Relaxed crystal structures

Au2Ti4N3 (P-3m1), relaxed in r2SCAN:
{"group": "P-3m1", "cell": {"a": 3.009, "c": 13.902}, "sites": [["N", "1a", 0, 0, 0], ["Ti", "2d", "1/3", "2/3", 0.0894], ["N", "2d", "2/3", "1/3", 0.1766], ["Ti", "2c", 0, 0, 0.2568], ["Au", "2d", "1/3", "2/3", 0.4135]]}

Pt2Ti9N8 (R-3m), relaxed in r2SCAN:
{"group": "R-3m", "cell": {"a": 2.977, "c": 77.882}, "sites": [["Ti", "3a", 0, 0, 0], ["N", "6c", 0, 0, 0.6824], ["Ti", "6c", 0, 0, 0.3649], ["N", "6c", 0, 0, 0.0473], ["Ti", "6c", 0, 0, 0.7295], ["N", "6c", 0, 0, 0.4121], ["Ti", "6c", 0, 0, 0.0948], ["N", "6c", 0, 0, 0.7771], ["Ti", "6c", 0, 0, 0.4586], ["Pt", "6c", 0, 0, 0.1515]]}

HfTiAu2 (P4mm), relaxed in r2SCAN:
{"group": "P4mm", "cell": {"a": 3.423, "c": 6.181}, "sites": [["Au", "1a", 0, 0, 0.115], ["Ti", "1b", 0.5, 0.5, 0.3266], ["Hf", "1a", 0, 0, 0.6123], ["Au", "1b", 0.5, 0.5, 0.8496]]}

Ti4Ir2N3 (P-3m1), relaxed in r2SCAN:
{"group": "P-3m1", "cell": {"a": 2.918, "c": 13.804}, "sites": [["N", "1a", 0, 0, 0], ["Ti", "2d", "1/3", "2/3", 0.0918], ["N", "2d", "2/3", "1/3", 0.181], ["Ti", "2c", 0, 0, 0.2675], ["Ir", "2d", "1/3", "2/3", 0.4145]]}

Ti4Ir2N3 (R-3m), relaxed in r2SCAN:
{"group": "R-3m", "cell": {"a": 2.924, "c": 42.165}, "sites": [["N", "3a", 0, 0, 0], ["Ti", "6c", 0, 0, 0.3633], ["N", "6c", 0, 0, 0.7257], ["Ti", "6c", 0, 0, 0.0879], ["Ir", "6c", 0, 0, 0.4676]]}

Pt2Ti9N8 (I4/mmm), relaxed in r2SCAN:
{"group": "I4/mmm", "cell": {"a": 2.96, "c": 45.846}, "sites": [["Ti", "2a", 0, 0, 0], ["Pt", "4e", 0, 0, 0.4602], ["Ti", "4e", 0, 0, 0.0873], ["N", "4e", 0, 0, 0.411], ["N", "4e", 0, 0, 0.1332], ["Ti", "4e", 0, 0, 0.3653], ["Ti", "4e", 0, 0, 0.1808], ["N", "4e", 0, 0, 0.3195], ["N", "4e", 0, 0, 0.2269], ["Ti", "4e", 0, 0, 0.2733]]}
